Relaxed structures: GaN/In0.0625Al0.25Ga0.6875N on GaN(10−10)

Each layer is strained to the substrate's lattice, and an alloy is one quasirandom cell.

A superlattice of the two layers (Al8Ga54In2N64), relaxed in r2SCAN:
128
Lattice="10.362 0 0 0 6.364 0 0 0 22.0408" pbc="T T T"
N 0.647 1.594 0.909
Ga 3.888 1.591 0.913
N 5.842 1.591 0.867
Ga 9.056 1.592 0.931
N 0.646 4.77 0.901
Ga 3.89 4.772 0.907
N 5.848 4.772 0.859
Ga 9.051 4.772 0.903
Ga 1.291 3.184 1.827
N 3.245 3.183 1.828
Ga 6.469 3.182 1.808
N 8.422 3.185 1.835
Ga 1.29 6.362 1.822
N 3.245 6.362 1.826
Ga 6.469 6.363 1.807
N 8.422 6.36 1.833
N 5.832 0.001 3.65
N 0.654 0 3.663
Ga 3.88 0 3.665
Ga 9.062 0 3.663
N 0.654 3.182 3.666
Ga 3.881 3.181 3.666
N 5.832 3.181 3.65
Ga 9.062 3.182 3.664
Ga 1.29 1.591 4.588
N 3.242 1.591 4.587
Ga 6.47 1.591 4.577
N 8.423 1.591 4.582
Ga 1.293 4.773 4.584
N 3.243 4.773 4.583
Ga 6.469 4.773 4.572
N 8.421 4.773 4.569
N 0.65 1.592 6.428
Ga 3.88 1.591 6.426
N 5.833 1.592 6.42
Ga 9.058 1.592 6.421
N 0.654 4.773 6.422
Ga 3.879 4.773 6.42
N 5.829 4.773 6.411
Ga 9.064 4.773 6.394
N 3.241 3.184 7.345
Ga 6.47 3.187 7.338
N 8.423 3.199 7.316
N 8.421 6.348 7.314
Ga 1.29 6.363 7.345
N 3.241 6.362 7.343
Ga 6.47 6.359 7.337
Ga 1.29 3.184 7.35
Ga 9.058 3.204 9.148
Ga 9.058 6.345 9.145
N 0.653 0.003 9.186
N 0.654 3.182 9.198
Ga 3.883 3.195 9.182
N 5.831 3.201 9.179
N 5.83 6.346 9.178
Ga 3.883 6.351 9.179
N 8.365 1.592 9.929
Ga 1.335 1.588 10.096
N 3.281 1.591 10.095
Ga 6.437 1.591 10.082
Ga 1.274 4.779 10.129
N 3.227 4.774 10.113
Ga 6.486 4.774 10.123
N 8.454 4.775 10.158
In 9.079 1.59 11.905
Ga 3.877 4.777 11.947
N 0.835 1.553 11.97
Ga 3.875 1.582 11.952
N 5.849 1.589 11.956
N 0.618 4.814 11.983
N 5.814 4.776 11.952
Al 9.064 4.779 11.964
Ga 1.316 3.2 12.877
N 3.267 3.187 12.877
Ga 6.456 3.199 12.894
N 8.396 3.305 12.888
N 8.39 6.245 12.893
Al 1.316 6.348 12.88
Ga 6.457 6.348 12.898
N 3.214 6.353 12.879
Ga 3.895 0.007 14.706
N 0.634 3.187 14.706
Ga 3.907 3.172 14.711
Ga 9.03 3.189 14.706
N 0.659 6.361 14.666
Ga 9.046 6.358 14.703
N 5.856 0.012 14.763
N 5.866 3.17 14.764
N 8.311 4.777 15.524
Ga 1.27 1.591 15.625
N 3.226 1.59 15.62
Al 6.478 1.589 15.634
Ga 1.33 4.774 15.605
N 3.277 4.771 15.614
Al 6.436 4.775 15.616
N 8.396 1.588 15.671
Ga 3.886 1.594 17.448
N 5.829 1.593 17.41
N 5.86 4.771 17.432
N 0.612 1.628 17.476
Al 9.053 1.594 17.469
N 0.833 4.739 17.475
Ga 3.882 4.764 17.466
In 9.075 4.771 17.477
Ga 1.318 0.022 18.38
N 3.272 0.009 18.382
Ga 6.453 0.021 18.385
N 8.392 0.142 18.428
N 8.386 3.04 18.43
Al 1.316 3.162 18.373
N 3.217 3.166 18.381
Ga 6.453 3.16 18.386
N 0.634 0.002 20.206
Ga 3.905 0.002 20.219
Ga 9.034 0.026 20.243
N 0.657 3.178 20.153
Ga 3.893 3.178 20.209
Ga 9.049 3.154 20.237
N 5.868 0.002 20.257
N 5.857 3.179 20.254
Ga 1.289 1.595 21.114
N 3.24 1.59 21.122
Al 6.464 1.593 21.125
Ga 1.286 4.767 21.103
N 3.241 4.772 21.114
Al 6.465 4.77 21.111
N 8.369 4.768 21.113
N 8.361 1.595 21.169
